Relaxed structures: P42/mnm TiO2(100) on P63/mmc MoSe2(0001)

6 cells of TiO2(100) on 8 of MoSe2(0001), with [001] along [1-100]; the film is strained by −3.1% and −3.8% in the plane and +4.1% along its normal. The learned potential PET-MAD placed the film on the substrate, for up to three pairs of terminations. DFT then relaxed up to 6 Å on each side of the interface, with the rest of the substrate held and the rest of the film rigid, and the same atoms of each slab alone.

The interface (32 Mo, 96 O, 64 Se and 48 Ti atoms), relaxed in r2SCAN+rVV10:
240
Lattice="0 5.733 0 -13.2399 0 0 0 0 57.6" pbc="T T F"
Se -11.58 0.955 6.669
Se -8.27 0.955 6.669
Se -4.96 0.955 6.669
Se -1.65 0.955 6.669
Se -13.235 3.822 6.669
Se -9.925 3.822 6.669
Se -6.615 3.822 6.669
Se -3.305 3.822 6.669
Mo -13.237 1.91 8.324
Mo -9.927 1.91 8.324
Mo -6.617 1.91 8.324
Mo -3.307 1.91 8.324
Mo -11.582 4.777 8.324
Mo -8.272 4.777 8.324
Mo -4.962 4.777 8.324
Mo -1.652 4.777 8.324
Se -11.582 0.954 9.973
Se -8.272 0.954 9.973
Se -4.962 0.954 9.973
Se -1.653 0.954 9.973
Se -13.237 3.821 9.973
Se -9.928 3.821 9.973
Se -6.617 3.821 9.973
Se -3.307 3.821 9.973
Se -9.93 1.911 13.257
Se -6.62 1.911 13.257
Se -3.31 1.911 13.257
Se 0 1.911 13.257
Se -11.585 4.777 13.257
Se -8.275 4.777 13.257
Se -4.965 4.777 13.257
Se -1.655 4.777 13.257
Mo -11.585 0.956 14.917
Mo -8.275 0.956 14.917
Mo -4.965 0.956 14.917
Mo -1.655 0.956 14.917
Mo -9.93 3.822 14.917
Mo -6.62 3.822 14.917
Mo -3.31 3.822 14.917
Mo 0 3.822 14.917
Se -9.93 1.911 16.576
Se -6.62 1.911 16.576
Se -3.31 1.911 16.576
Se 0 1.911 16.576
Se -11.585 4.777 16.576
Se -8.275 4.777 16.576
Se -4.965 4.777 16.576
Se -1.655 4.777 16.576
Se -11.585 0.956 19.82
Se -8.275 0.956 19.82
Se -4.965 0.956 19.82
Se -1.655 0.956 19.82
Se -9.93 3.822 19.82
Se -6.62 3.822 19.82
Se -3.31 3.822 19.82
Se 0 3.822 19.82
Mo -9.93 1.911 21.48
Mo -6.62 1.911 21.48
Mo -3.31 1.911 21.48
Mo 0 1.911 21.48
Mo -11.585 4.777 21.48
Mo -8.275 4.777 21.48
Mo -4.965 4.777 21.48
Mo -1.655 4.777 21.48
Se -11.585 0.956 23.139
Se -8.275 0.956 23.139
Se -4.965 0.956 23.139
Se -1.655 0.956 23.139
Se -9.93 3.822 23.139
Se -6.62 3.822 23.139
Se -3.31 3.822 23.139
Se 0 3.822 23.139
Se -13.236 0.06 26.359
Se -9.923 0.062 26.356
Se -6.614 0.057 26.357
Se -3.304 0.054 26.359
Se -11.579 2.921 26.358
Se -8.27 2.924 26.36
Se -4.96 2.928 26.357
Se -1.648 2.927 26.357
Mo -13.234 1.973 28.013
Mo -9.926 1.973 28.015
Mo -6.614 1.966 28.009
Mo -3.302 1.966 28.004
Mo -11.578 4.831 28.004
Mo -8.268 4.836 28.009
Mo -4.961 4.841 28.015
Mo -1.65 4.836 28.015
Se -9.93 0.059 29.647
Se -4.955 2.926 29.644
Se -13.222 0.059 29.655
Se -6.622 0.06 29.674
Se -3.302 0.059 29.679
Se -11.582 2.927 29.681
Se -8.26 2.925 29.669
Se -1.66 2.925 29.661
O -9.661 1.491 32.421
O -5.239 1.495 32.416
O -0.832 1.5 32.419
O -9.652 4.367 32.416
O -5.249 4.362 32.422
O -0.83 4.357 32.419
Ti -9.066 0.063 33.4
Ti -4.652 0.062 33.385
Ti -0.244 0.062 33.386
Ti -9.068 2.928 33.381
Ti -4.656 2.929 33.396
Ti -0.238 2.929 33.394
O -12.274 1.492 34.119
O -7.859 1.497 34.117
O -3.448 1.498 34.121
O -12.274 4.366 34.119
O -7.861 4.36 34.121
O -3.447 4.36 34.117
O -10.152 0.062 34.887
O -5.74 0.062 34.88
O -1.328 0.062 34.879
O -10.155 2.929 34.877
O -5.74 2.929 34.885
O -1.326 2.929 34.885
Ti -11.23 1.496 35.683
Ti -6.816 1.494 35.683
Ti -2.403 1.496 35.683
Ti -11.231 4.361 35.683
Ti -6.818 4.363 35.685
Ti -2.404 4.362 35.684
O -12.132 0.062 36.547
O -7.718 0.063 36.547
O -3.305 0.062 36.547
O -12.131 2.928 36.547
O -7.718 2.928 36.547
O -3.305 2.929 36.547
O -9.926 1.495 37.227
O -5.513 1.495 37.227
O -1.1 1.495 37.228
O -9.926 4.362 37.227
O -5.513 4.362 37.228
O -1.099 4.362 37.227
Ti -9.005 0.059 38.093
Ti -4.592 0.059 38.093
Ti -0.179 0.059 38.093
Ti -9.005 2.925 38.093
Ti -4.592 2.925 38.093
Ti -0.179 2.925 38.093
O -12.498 1.495 38.983
O -8.084 1.495 38.983
O -3.671 1.495 38.983
O -12.498 4.362 38.983
O -8.084 4.362 38.983
O -3.671 4.362 38.983
O -10.293 0.066 39.592
O -5.879 0.066 39.592
O -1.466 0.066 39.592
O -10.293 2.933 39.592
O -5.879 2.933 39.592
O -1.466 2.933 39.592
Ti -11.212 1.494 40.48
Ti -6.799 1.494 40.48
Ti -2.386 1.494 40.48
Ti -11.212 4.361 40.48
Ti -6.799 4.361 40.48
Ti -2.386 4.361 40.48
O -12.13 0.059 41.372
O -7.717 0.059 41.372
O -3.304 0.059 41.372
O -12.13 2.925 41.372
O -7.717 2.925 41.372
O -3.304 2.925 41.372
O -9.922 1.489 41.98
O -5.508 1.489 41.98
O -1.095 1.489 41.98
O -9.922 4.355 41.98
O -5.508 4.355 41.98
O -1.095 4.355 41.98
Ti -9.005 0.059 42.87
Ti -4.592 0.059 42.87
Ti -0.179 0.059 42.87
Ti -9.005 2.925 42.87
Ti -4.592 2.925 42.87
Ti -0.179 2.925 42.87
O -12.498 1.495 43.76
O -8.084 1.495 43.76
O -3.671 1.495 43.76
O -12.498 4.362 43.76
O -8.084 4.362 43.76
O -3.671 4.362 43.76
O -10.293 0.066 44.369
O -5.879 0.066 44.369
O -1.466 0.066 44.369
O -10.293 2.933 44.369
O -5.879 2.933 44.369
O -1.466 2.933 44.369
Ti -11.212 1.494 45.257
Ti -6.799 1.494 45.257
Ti -2.386 1.494 45.257
Ti -11.212 4.361 45.257
Ti -6.799 4.361 45.257
Ti -2.386 4.361 45.257
O -12.113 0.064 46.136
O -7.7 0.064 46.136
O -3.287 0.064 46.136
O -12.113 2.931 46.136
O -7.7 2.931 46.136
O -3.287 2.931 46.136
O -9.907 1.497 46.794
O -5.494 1.497 46.794
O -1.081 1.497 46.794
O -9.907 4.364 46.794
O -5.494 4.364 46.794
O -1.081 4.364 46.794
Ti -9.031 0.064 47.669
Ti -4.617 0.064 47.669
Ti -0.204 0.064 47.669
Ti -9.031 2.931 47.669
Ti -4.617 2.931 47.669
Ti -0.204 2.931 47.669
O -12.374 1.496 48.488
O -7.961 1.496 48.488
O -3.548 1.496 48.488
O -12.374 4.363 48.488
O -7.961 4.363 48.488
O -3.548 4.363 48.488
O -10.074 0.065 49.223
O -5.661 0.065 49.223
O -1.248 0.065 49.223
O -10.074 2.931 49.223
O -5.661 2.931 49.223
O -1.248 2.931 49.223
Ti -11.277 1.492 49.965
Ti -6.864 1.492 49.965
Ti -2.451 1.492 49.965
Ti -11.277 4.358 49.965
Ti -6.864 4.358 49.965
Ti -2.451 4.358 49.965
O -11.835 0.062 50.952
O -7.422 0.062 50.952
O -3.009 0.062 50.952
O -11.835 2.929 50.952
O -7.422 2.929 50.952
O -3.009 2.929 50.952

The strained slab of P42/mnm TiO2(100) alone (96 O and 48 Ti atoms), relaxed in r2SCAN+rVV10:
144
Lattice="0 5.733 0 -13.2399 0 0 0 0 32" pbc="T T F"
O -9.644 1.497 6.721
O -5.232 1.497 6.721
O -0.82 1.497 6.722
O -9.646 4.363 6.722
O -5.233 4.363 6.721
O -0.819 4.363 6.721
Ti -9.086 0.063 7.706
Ti -4.673 0.063 7.706
Ti -0.26 0.063 7.706
Ti -9.086 2.93 7.706
Ti -4.673 2.93 7.706
Ti -0.26 2.93 7.706
O -12.295 1.497 8.448
O -7.882 1.497 8.449
O -3.469 1.497 8.449
O -12.295 4.364 8.449
O -7.882 4.364 8.448
O -3.469 4.364 8.448
O -10.175 0.064 9.198
O -5.762 0.064 9.198
O -1.348 0.064 9.198
O -10.175 2.931 9.198
O -5.762 2.93 9.198
O -1.348 2.93 9.198
Ti -11.247 1.497 10.004
Ti -6.835 1.497 10.005
Ti -2.422 1.498 10.005
Ti -11.249 4.364 10.006
Ti -6.835 4.364 10.005
Ti -2.422 4.364 10.005
O -12.143 0.064 10.875
O -7.73 0.064 10.875
O -3.317 0.064 10.875
O -12.143 2.93 10.875
O -7.73 2.93 10.875
O -3.317 2.93 10.875
O -9.937 1.497 11.55
O -9.937 4.364 11.55
O -5.524 4.364 11.55
O -1.111 4.364 11.55
O -5.524 1.497 11.55
O -1.111 1.497 11.55
Ti -9.021 0.061 12.418
Ti -4.607 0.061 12.418
Ti -0.194 0.061 12.418
Ti -9.021 2.927 12.418
Ti -4.607 2.927 12.418
Ti -0.194 2.927 12.418
O -12.513 1.497 13.308
O -8.1 1.497 13.308
O -3.687 1.497 13.308
O -12.513 4.364 13.308
O -8.1 4.364 13.308
O -3.687 4.364 13.308
O -10.308 0.068 13.917
O -5.895 0.068 13.917
O -1.481 0.068 13.917
O -10.308 2.935 13.917
O -5.895 2.935 13.917
O -1.481 2.935 13.917
Ti -11.228 1.496 14.805
Ti -6.814 1.496 14.805
Ti -2.401 1.496 14.805
Ti -11.228 4.363 14.805
Ti -6.814 4.363 14.805
Ti -2.401 4.363 14.805
O -12.146 0.061 15.697
O -7.732 0.061 15.697
O -3.319 0.061 15.697
O -12.146 2.927 15.697
O -7.732 2.927 15.697
O -3.319 2.927 15.697
O -9.937 1.491 16.305
O -5.524 1.491 16.305
O -1.111 1.491 16.305
O -9.937 4.357 16.305
O -5.524 4.357 16.305
O -1.111 4.357 16.305
Ti -9.021 0.061 17.194
Ti -4.607 0.061 17.194
Ti -0.194 0.061 17.194
Ti -9.021 2.927 17.194
Ti -4.607 2.927 17.194
Ti -0.194 2.927 17.194
O -12.513 1.497 18.084
O -8.1 1.497 18.084
O -3.687 1.497 18.084
O -12.513 4.364 18.084
O -8.1 4.364 18.084
O -3.687 4.364 18.084
O -10.308 0.068 18.694
O -5.895 0.068 18.694
O -1.481 0.068 18.694
O -10.308 2.935 18.694
O -5.895 2.935 18.694
O -1.481 2.935 18.694
Ti -11.228 1.496 19.582
Ti -6.814 1.496 19.582
Ti -2.401 1.496 19.582
Ti -11.228 4.363 19.582
Ti -6.814 4.363 19.582
Ti -2.401 4.363 19.582
O -12.129 0.066 20.461
O -7.715 0.066 20.461
O -3.302 0.066 20.461
O -12.129 2.933 20.461
O -7.715 2.933 20.461
O -3.302 2.933 20.461
O -9.922 1.499 21.118
O -5.509 1.499 21.118
O -1.096 1.499 21.118
O -9.922 4.366 21.118
O -5.509 4.366 21.118
O -1.096 4.366 21.118
Ti -9.046 0.066 21.993
Ti -4.633 0.066 21.993
Ti -0.22 0.066 21.993
Ti -9.046 2.933 21.993
Ti -4.633 2.933 21.993
Ti -0.22 2.933 21.993
O -12.39 1.498 22.813
O -7.976 1.498 22.813
O -3.563 1.498 22.813
O -12.39 4.365 22.813
O -7.976 4.365 22.813
O -3.563 4.365 22.813
O -10.09 0.067 23.547
O -5.676 0.067 23.547
O -1.263 0.067 23.547
O -10.09 2.933 23.547
O -5.676 2.933 23.547
O -1.263 2.933 23.547
Ti -11.293 1.494 24.29
Ti -6.879 1.494 24.29
Ti -2.466 1.494 24.29
Ti -11.293 4.36 24.29
Ti -6.879 4.36 24.29
Ti -2.466 4.36 24.29
O -11.851 0.064 25.276
O -7.437 0.064 25.276
O -3.024 0.064 25.276
O -11.851 2.93 25.276
O -7.437 2.93 25.276
O -3.024 2.93 25.276
